Relaxed surfaces of NbAgCu2Te4 (P-42m)

Miller indices refer to the conventional cell with roughly a = 5.9 Å, c = 6.3 Å. A slab's termination, or an adsorbate's site, needn't be the most stable one. Unless it was free, the lattice is the bulk crystal's, which may come from another functional.

A (001) slab (6 Ag, 12 Cu, 6 Nb and 24 Te atoms), relaxed in r2SCAN+rVV10:
48
Lattice="8.3981 0 0 0 8.3981 0 0 0 33.5596" pbc="T T F"
Ag 0 0 7.641
Te 4.199 2.078 8.967
Te 4.199 6.32 8.967
Te 0 2.262 9.061
Te 0 6.136 9.061
Cu 2.14 2.094 10.514
Cu 6.258 2.094 10.514
Nb 4.199 4.199 10.514
Cu 2.14 6.304 10.514
Cu 6.258 6.304 10.514
Nb 0 0 10.553
Te 2.221 0 12.009
Te 6.177 0 12.009
Te 1.975 4.199 12.012
Te 6.424 4.199 12.012
Ag 0 0 13.648
Ag 4.199 4.199 13.647
Te 4.199 1.985 15.291
Te 0 2.216 15.291
Te 0 6.182 15.291
Te 4.199 6.414 15.291
Nb 0 0 16.78
Cu 2.1 2.099 16.78
Cu 6.298 2.099 16.78
Nb 4.199 4.199 16.78
Cu 2.1 6.299 16.78
Cu 6.298 6.299 16.78
Te 2.214 0 18.269
Te 6.184 0 18.269
Te 1.983 4.199 18.269
Te 6.415 4.199 18.269
Ag 0 0 19.912
Ag 4.199 4.199 19.911
Te 0 2.225 21.547
Te 0 6.174 21.547
Te 4.199 1.978 21.55
Te 4.199 6.42 21.55
Nb 0 0 23.045
Cu 2.105 2.059 23.046
Cu 6.293 2.059 23.046
Nb 4.199 4.199 23.007
Cu 2.105 6.339 23.046
Cu 6.293 6.339 23.046
Te 1.937 4.199 24.499
Te 6.462 4.199 24.499
Te 2.121 0 24.593
Te 6.277 0 24.593
Ag 4.199 4.199 25.919

A (001) slab (3 Ag, 6 Cu, 3 Nb and 12 Te atoms), relaxed in r2SCAN+rVV10 with the first 11 atoms held:
24
Lattice="5.9384 0 0 0 5.9384 0 0 0 31.9198" pbc="T T F"
Ag 0 0 12.01
Te 4.372 1.566 13.65
Te 1.566 4.372 13.65
Nb 0 0 15.14
Cu 2.969 0 15.14
Cu 0 2.969 15.14
Te 1.566 1.566 16.63
Te 4.372 4.372 16.63
Ag 0 0 18.27
Te 4.372 1.566 19.91
Te 1.566 4.372 19.91
Te 4.448 1.49 7.379
Te 1.49 4.448 7.379
Nb 0 0 8.932
Cu 2.969 0 8.88
Cu 0 2.969 8.88
Te 1.585 1.585 10.395
Te 4.353 4.353 10.395
Nb 0 0 21.381
Cu 2.969 0 21.409
Cu 0 2.969 21.409
Te 1.596 1.596 22.913
Te 4.342 4.342 22.913
Ag 0 0 24.333

A (100) slab (6 Ag, 12 Cu, 6 Nb and 24 Te atoms), relaxed in r2SCAN+rVV10:
48
Lattice="8.6284 0 0 0.4545 8.6165 0 0 0 32.5951" pbc="T T F"
Cu 0 0 7.758
Te 4.572 2.192 8.743
Te 4.511 6.425 8.743
Te 8.617 2.216 8.824
Te 0.466 6.4 8.824
Ag 2.33 2.119 10.331
Nb 4.541 4.308 10.313
Ag 6.753 6.498 10.331
Nb 0 0 10.413
Cu 6.544 2.14 10.381
Cu 2.539 6.476 10.381
Te 6.705 4.214 11.905
Te 2.378 4.402 11.905
Te 6.465 0.107 11.95
Te 2.618 8.509 11.95
Cu 0 0 13.343
Cu 4.541 4.308 13.303
Te 4.541 2.149 14.72
Te 8.63 2.163 14.741
Te 0.453 6.454 14.741
Te 4.542 6.467 14.72
Nb 0 0 16.308
Ag 2.279 2.146 16.298
Cu 6.579 2.148 16.298
Nb 4.541 4.308 16.287
Cu 2.504 6.468 16.298
Ag 6.804 6.471 16.298
Te 6.473 0.113 17.875
Te 6.701 4.196 17.854
Te 2.382 4.421 17.854
Te 2.61 8.504 17.875
Cu 0 0 19.292
Cu 4.541 4.308 19.252
Te 4.534 2.143 20.645
Te 4.549 6.474 20.645
Te 8.649 2.165 20.69
Te 0.434 6.451 20.69
Cu 6.569 2.114 22.214
Nb 4.541 4.308 22.182
Cu 2.514 6.502 22.214
Nb 0 0 22.282
Ag 2.303 2.093 22.264
Ag 6.78 6.523 22.264
Te 6.754 4.18 23.771
Te 2.329 4.437 23.771
Te 6.516 0.142 23.852
Te 2.567 8.475 23.852
Cu 4.541 4.308 24.837

A (102) slab (4 Ag, 8 Cu, 4 Nb and 16 Te atoms), relaxed in r2SCAN+rVV10 with the first 16 atoms held:
32
Lattice="5.9384 0 0 0 13.4254 0 0 0 27.9041" pbc="T T F"
Te 1.566 10.4 11.487
Te 4.372 3.757 11.62
Nb 0 5.838 12.207
Cu 2.969 5.838 12.207
Ag 0 12.55 12.207
Te 4.372 7.918 12.795
Te 1.566 1.275 12.928
Cu 0 3.211 13.592
Te 1.566 5.147 14.256
Te 4.372 11.929 14.389
Nb 0 0.584 14.976
Cu 2.969 0.584 14.976
Ag 0 7.297 14.976
Te 4.372 2.665 15.564
Te 1.566 9.447 15.697
Cu 0 11.383 16.361
Te 1.517 11.682 7.358
Cu 0.122 0.036 8.342
Te 4.429 9.05 8.789
Cu 2.96 11.088 9.422
Nb 5.912 11.08 9.462
Te 1.494 6.428 10.149
Te 4.3 13.229 10.069
Cu 0.003 8.444 10.803
Te 1.619 13.275 17.048
Te 4.403 6.679 17.188
Ag 0.067 1.969 17.556
Nb 0.013 8.71 17.741
Cu 2.979 8.752 17.747
Te 4.371 10.86 18.344
Te 1.598 7.924 19.76
Ag 0.247 10.18 20.208

A (111) slab (3 Ag, 6 Cu, 3 Nb and 12 Te atoms), relaxed in r2SCAN+rVV10 with the first 8 atoms held:
24
Lattice="8.3981 0 0 4.199 7.5378 0 0 0 23.4979" pbc="T T F"
Ag 4.199 0.26 10.877
Cu 6.299 4.029 10.877
Cu 10.498 4.029 10.877
Te 4.199 5.331 11.611
Te 1.984 1.622 11.791
Te 6.414 1.622 11.791
Te 8.398 5.202 11.803
Nb 4.199 2.859 12.621
Te 4.199 7.48 6.889
Cu 6.231 6.406 7.798
Cu 10.565 6.406 7.798
Ag 8.398 2.406 7.877
Te 4.199 0.133 8.093
Te 2.227 3.943 8.309
Te 6.171 3.943 8.309
Nb 8.398 5.184 9.126
Cu 2.078 1.686 14.364
Cu 6.321 1.686 14.364
Ag 4.199 5.459 14.35
Te 8.398 2.956 15.234
Te 4.199 2.853 15.293
Te 6.385 6.838 15.336
Te 10.411 6.838 15.336
Nb 8.398 0.502 16.061
